Relaxed structures from a DFT study of N in place of O at the 180° domain wall on (010) in polar orthorhombic (Pca21) HfO2

They can include metastable forms and reference structures, such as a clean host or a free molecule. Learned potentials proposed many of the starting structures, and made any amorphous part.

The defect with the wall at one place (Hf72NO143, charge -1), relaxed in r2SCAN+rVV10:
216
Lattice="5.0433 5.2312 0 -5.0433 5.2312 0 -0.0006 0.0002 45.3435" pbc="T T T"
O -1.302 1.55 0.005
O 1.216 3.76 0.004
O -1.306 4.083 0
O 3.737 4.083 0
O -3.823 6.293 0.003
O 1.221 6.292 0.003
O -1.302 6.781 0.005
O 1.216 8.991 0.004
Hf 0.038 2.521 1.224
Hf -2.485 5.318 1.223
Hf 2.558 5.318 1.223
Hf 0.038 7.752 1.224
O 1.761 1.885 2.24
O -0.76 5.952 2.239
O 4.283 5.952 2.239
O 1.761 7.116 2.24
O -0.84 3.373 2.826
O -3.361 4.464 2.826
O 1.682 4.464 2.826
O -0.84 8.604 2.826
Hf -2.566 2.761 3.894
Hf 2.478 2.761 3.894
Hf -0.044 5.076 3.893
Hf -0.044 10.307 3.893
O -1.283 1.413 4.87
O -3.804 6.423 4.87
O 1.239 6.423 4.87
O -1.283 6.644 4.87
O 1.227 3.818 5.241
O -1.294 4.017 5.241
O 3.749 4.018 5.24
O 1.227 9.049 5.241
Hf -0.027 2.445 6.244
Hf -2.549 5.389 6.244
Hf 2.495 5.389 6.244
Hf -0.027 7.677 6.244
O 1.797 1.92 7.212
O -0.725 5.914 7.212
O 4.318 5.914 7.212
O 1.797 7.151 7.212
O -0.741 3.307 7.92
O -3.263 4.527 7.92
O 1.78 4.527 7.92
O -0.741 8.538 7.92
Hf -2.562 2.776 8.929
Hf 2.481 2.775 8.929
Hf -0.041 5.057 8.928
Hf -0.041 10.289 8.929
O -1.29 1.39 9.874
O -3.811 6.443 9.874
O 1.232 6.443 9.873
O -1.29 6.62 9.873
O 1.216 3.831 10.274
O -1.305 4.001 10.275
O 3.738 4.001 10.275
O 1.216 9.062 10.275
Hf -0.037 2.438 11.268
Hf -2.558 5.393 11.268
Hf 2.484 5.394 11.266
Hf -0.037 7.668 11.266
O 1.799 1.924 12.22
O -0.723 5.906 12.221
O 4.319 5.907 12.221
O 1.796 7.155 12.223
O -0.739 3.3 12.943
O -3.261 4.528 12.941
O 1.783 4.529 12.941
O -0.741 8.532 12.94
Hf -2.569 2.772 13.957
Hf 2.475 2.776 13.953
Hf -0.045 5.057 13.956
Hf -0.048 10.283 13.951
O -1.294 1.383 14.892
O -3.821 6.445 14.877
O 1.231 6.44 14.891
O -1.294 6.617 14.883
O 1.207 3.834 15.29
O -1.314 3.995 15.293
O 3.727 3.999 15.292
O 1.204 9.061 15.289
Hf -0.039 2.435 16.289
Hf -2.567 5.399 16.278
Hf 2.479 5.388 16.296
Hf -0.052 7.677 16.302
O 1.81 1.937 17.209
O -0.736 5.9 17.235
O 4.307 5.915 17.248
O 1.784 7.145 17.241
O -3.263 4.521 17.938
O -0.74 3.297 17.965
O 1.764 4.527 17.969
O -0.733 8.515 17.97
Hf -2.577 2.786 18.951
Hf 2.445 2.754 18.991
Hf -0.047 5.068 18.963
Hf -0.026 10.327 18.993
N -3.829 6.479 19.937
O 1.21 6.46 19.93
O -1.267 6.632 19.935
O 3.687 6.623 19.941
O 1.207 3.881 20.347
O -1.316 4.024 20.293
O 3.731 4.022 20.335
O 1.218 9.036 20.306
Hf -0.036 2.43 21.239
Hf -2.599 5.419 21.252
Hf 2.453 5.399 21.289
Hf -0.058 7.704 21.293
O -0.881 6.041 22.382
O 4.138 6.038 22.397
O 1.636 7.074 22.379
O 1.614 1.824 22.451
O -0.738 3.376 22.943
O -3.293 4.491 22.924
O -0.76 8.603 22.95
O 1.778 4.515 22.966
Hf -2.436 2.731 23.913
Hf 0.054 5.146 23.928
Hf -4.971 5.159 23.929
Hf 2.583 2.723 23.95
O -1.357 1.499 25.225
O 1.266 3.683 25.199
O -1.253 4.185 25.194
O 3.8 4.192 25.196
O -3.88 6.373 25.248
O 1.161 6.371 25.234
O -1.354 6.722 25.227
O 1.277 8.915 25.181
Hf -0.099 2.711 26.381
Hf -2.62 5.147 26.381
Hf 2.423 5.154 26.373
Hf -0.087 7.945 26.369
O -1.823 3.349 27.434
O 3.224 3.346 27.429
O -4.34 4.504 27.434
O 0.702 4.507 27.438
O 0.732 1.876 28.04
O -1.79 5.979 28.04
O 3.258 5.982 28.034
O 0.734 7.107 28.035
Hf -0.039 0.155 29.05
Hf -2.56 7.704 29.046
Hf -0.04 5.387 29.051
Hf 2.481 7.701 29.051
O 1.219 3.822 30.071
O -1.303 4.033 30.07
O 3.74 4.034 30.069
O 1.218 9.053 30.07
O -1.326 1.414 30.442
O -3.848 6.441 30.443
O 1.196 6.442 30.442
O -1.326 6.647 30.443
Hf -0.052 2.781 31.401
Hf -2.573 5.075 31.401
Hf 2.469 5.074 31.402
Hf -0.052 8.013 31.402
O -1.87 3.317 32.413
O 3.173 3.317 32.414
O 0.651 4.538 32.413
O 0.651 9.769 32.414
O 0.643 1.929 33.122
O -1.878 5.925 33.121
O 3.165 5.925 33.121
O 0.643 7.16 33.121
Hf -0.053 0.171 34.087
Hf -0.053 5.402 34.087
Hf -2.574 7.682 34.086
Hf 2.469 7.682 34.086
O 1.214 3.839 35.077
O -1.308 4.014 35.077
O 3.735 4.014 35.077
O 1.213 9.07 35.077
O -1.322 1.401 35.475
O -3.843 6.452 35.475
O 1.2 6.452 35.475
O -1.322 6.632 35.475
Hf -0.05 2.785 36.426
Hf -2.572 5.068 36.426
Hf 2.471 5.068 36.426
Hf -0.05 8.016 36.426
O -1.871 3.316 37.43
O 3.172 3.316 37.43
O 0.651 4.536 37.43
O 0.651 9.767 37.431
O 0.637 1.927 38.137
O -1.884 5.924 38.137
O 3.159 5.924 38.137
O 0.637 7.158 38.137
Hf -0.062 0.166 39.111
Hf -0.062 5.397 39.111
Hf -2.583 7.685 39.11
Hf 2.46 7.685 39.11
O 1.203 3.825 40.109
O -1.318 4.026 40.109
O 3.725 4.026 40.109
O 1.203 9.056 40.11
O -1.326 1.42 40.48
O -3.848 6.43 40.481
O 1.195 6.43 40.481
O -1.326 6.652 40.48
Hf -0.044 2.767 41.462
Hf -2.566 5.082 41.461
Hf 2.477 5.082 41.461
Hf -0.045 7.998 41.462
O -1.771 3.378 42.524
O -4.292 4.471 42.524
O 0.751 4.471 42.524
O -1.77 8.61 42.524
O 0.676 1.891 43.112
O -1.845 5.959 43.111
O 3.198 5.959 43.111
O 0.676 7.122 43.112
Hf 2.401 2.525 44.132
Hf -0.122 5.322 44.131
Hf 4.921 5.322 44.131
Hf 2.401 7.756 44.132

The defect with the wall at one place (Hf72NO143, charge -1), relaxed in r2SCAN+rVV10:
216
Lattice="5.0433 5.2312 0 -5.0433 5.2312 0 -0.0006 0.0002 45.3435" pbc="T T T"
O -1.295 1.549 0.005
O 1.22 3.758 0.003
O -1.303 4.082 -0.002
O 3.741 4.082 -0.002
O -3.816 6.291 0.002
O 1.227 6.291 0.002
O -1.295 6.781 0.005
O 1.22 8.99 0.003
Hf 0.043 2.52 1.225
Hf -2.481 5.316 1.224
Hf 2.562 5.316 1.224
Hf 0.043 7.751 1.225
O 1.763 1.88 2.24
O -0.758 5.951 2.239
O 4.286 5.951 2.239
O 1.763 7.112 2.24
O -0.841 3.373 2.824
O -3.362 4.459 2.823
O 1.681 4.459 2.823
O -0.841 8.604 2.824
Hf -2.563 2.758 3.894
Hf 2.48 2.758 3.894
Hf -0.042 5.074 3.893
Hf -0.042 10.305 3.893
O -1.281 1.411 4.869
O -3.802 6.42 4.869
O 1.241 6.42 4.869
O -1.281 6.642 4.869
O 1.229 3.815 5.24
O -1.292 4.015 5.24
O 3.751 4.016 5.24
O 1.229 9.046 5.24
Hf -0.025 2.443 6.244
Hf -2.547 5.386 6.245
Hf 2.496 5.386 6.245
Hf -0.026 7.674 6.244
O 1.797 1.917 7.212
O -0.724 5.912 7.211
O 4.319 5.912 7.212
O 1.797 7.148 7.212
O -0.742 3.304 7.919
O -3.264 4.524 7.92
O 1.779 4.524 7.92
O -0.742 8.536 7.92
Hf -2.563 2.773 8.929
Hf 2.48 2.773 8.93
Hf -0.042 5.054 8.929
Hf -0.042 10.286 8.929
O -1.291 1.387 9.873
O -3.813 6.44 9.873
O 1.23 6.441 9.873
O -1.291 6.617 9.872
O 1.214 3.829 10.274
O -1.307 3.998 10.274
O 3.736 3.998 10.274
O 1.214 9.059 10.274
Hf -0.04 2.436 11.268
Hf -2.561 5.39 11.268
Hf 2.482 5.391 11.267
Hf -0.04 7.666 11.267
O 1.796 1.922 12.219
O -0.726 5.903 12.22
O 4.316 5.905 12.22
O 1.794 7.152 12.222
O -0.744 3.297 12.943
O -3.267 4.525 12.941
O 1.778 4.527 12.94
O -0.747 8.529 12.94
Hf -2.576 2.77 13.957
Hf 2.467 2.773 13.954
Hf -0.052 5.054 13.956
Hf -0.056 10.28 13.952
O -1.302 1.38 14.889
O -3.828 6.444 14.874
O 1.223 6.439 14.888
O -1.301 6.613 14.881
O 1.199 3.834 15.291
O -1.322 3.991 15.294
O 3.719 3.995 15.293
O 1.196 9.061 15.29
Hf -0.047 2.431 16.289
Hf -2.575 5.398 16.278
Hf 2.471 5.387 16.294
Hf -0.06 7.673 16.302
O 1.811 1.941 17.199
O -0.736 5.894 17.229
O 4.306 5.907 17.239
O 1.784 7.148 17.233
O -3.269 4.523 17.943
O -0.748 3.292 17.968
O 1.756 4.53 17.973
O -0.737 8.509 17.974
Hf -2.598 2.789 18.954
Hf 2.427 2.758 18.991
Hf -0.066 5.06 18.965
Hf -0.049 10.32 18.994
N 1.194 1.254 19.911
O 1.189 6.472 19.91
O -1.29 6.618 19.914
O 3.668 6.605 19.917
O -1.335 4 20.302
O 3.71 3.995 20.348
O 1.197 9.056 20.317
O 1.188 3.901 20.357
Hf -0.043 2.416 21.227
Hf -2.609 5.433 21.237
Hf 2.444 5.412 21.28
Hf -0.069 7.686 21.283
O 1.751 1.924 22.331
O -0.756 5.947 22.281
O 4.252 5.945 22.297
O 1.751 7.16 22.281
O -0.73 3.318 23.001
O -3.282 4.548 22.982
O 1.792 4.562 23.017
O -0.742 8.547 23.007
Hf -2.544 2.804 23.934
Hf -0.039 5.072 23.939
Hf -0.034 10.312 23.946
Hf 2.483 2.795 23.965
O -1.313 1.424 24.981
O -3.835 6.448 24.989
O 1.209 6.453 24.973
O -1.312 6.652 24.978
O -1.281 4.053 25.347
O 1.247 9.053 25.34
O 1.24 3.822 25.356
O 3.768 4.056 25.352
Hf -0.053 2.477 26.302
Hf -2.57 5.394 26.303
Hf 2.469 5.4 26.296
Hf -0.045 7.71 26.294
O 1.647 1.844 27.414
O -0.871 6.03 27.409
O 4.167 6.031 27.414
O 1.65 7.079 27.407
O -0.751 3.368 27.969
O -3.271 4.508 27.971
O 1.774 4.511 27.971
O -0.746 8.596 27.967
Hf -2.459 2.715 28.963
Hf 2.587 2.719 28.959
Hf 0.061 5.153 28.962
Hf 0.06 10.385 28.962
O -1.331 1.485 30.236
O 1.263 3.684 30.208
O -1.258 4.181 30.211
O 3.786 4.181 30.211
O -3.854 6.379 30.243
O 1.191 6.38 30.239
O -1.33 6.717 30.234
O 1.263 8.915 30.209
Hf -0.093 2.713 31.402
Hf -2.618 5.148 31.403
Hf 2.426 5.149 31.402
Hf -0.095 7.944 31.402
O -1.82 3.348 32.448
O 3.222 3.348 32.447
O -4.342 4.509 32.45
O 0.701 4.51 32.448
O 0.744 1.873 33.049
O -1.777 5.985 33.048
O 3.266 5.985 33.049
O 0.744 7.104 33.048
Hf -0.035 0.155 34.075
Hf -0.035 5.386 34.075
Hf -2.556 7.703 34.074
Hf 2.487 7.703 34.074
O 1.218 3.82 35.085
O -1.303 4.037 35.085
O 3.74 4.037 35.085
O 1.218 9.051 35.085
O -1.318 1.416 35.455
O -3.839 6.44 35.455
O 1.204 6.44 35.455
O -1.318 6.647 35.455
Hf -0.047 2.78 36.427
Hf -2.569 5.075 36.427
Hf 2.474 5.075 36.427
Hf -0.047 8.011 36.427
O -1.858 3.321 37.434
O 3.185 3.321 37.434
O 0.664 4.534 37.434
O 0.664 9.765 37.434
O 0.655 1.923 38.13
O -1.866 5.931 38.13
O 3.177 5.931 38.13
O 0.655 7.154 38.13
Hf -0.052 0.165 39.11
Hf -0.052 5.396 39.11
Hf -2.574 7.688 39.109
Hf 2.469 7.688 39.109
O 1.211 3.823 40.11
O -1.31 4.029 40.11
O 3.733 4.029 40.11
O 1.211 9.054 40.11
O -1.318 1.423 40.478
O -3.839 6.429 40.478
O 1.204 6.429 40.478
O -1.318 6.654 40.478
Hf -0.037 2.767 41.462
Hf -2.559 5.084 41.461
Hf 2.484 5.084 41.461
Hf -0.037 7.998 41.462
O -1.762 3.379 42.524
O -4.283 4.471 42.524
O 0.76 4.471 42.524
O -1.762 8.61 42.524
O 0.685 1.889 43.11
O -1.836 5.961 43.109
O 3.207 5.961 43.109
O 0.685 7.121 43.111
Hf 2.408 2.525 44.132
Hf -0.116 5.321 44.131
Hf 4.927 5.321 44.131
Hf 2.408 7.756 44.132
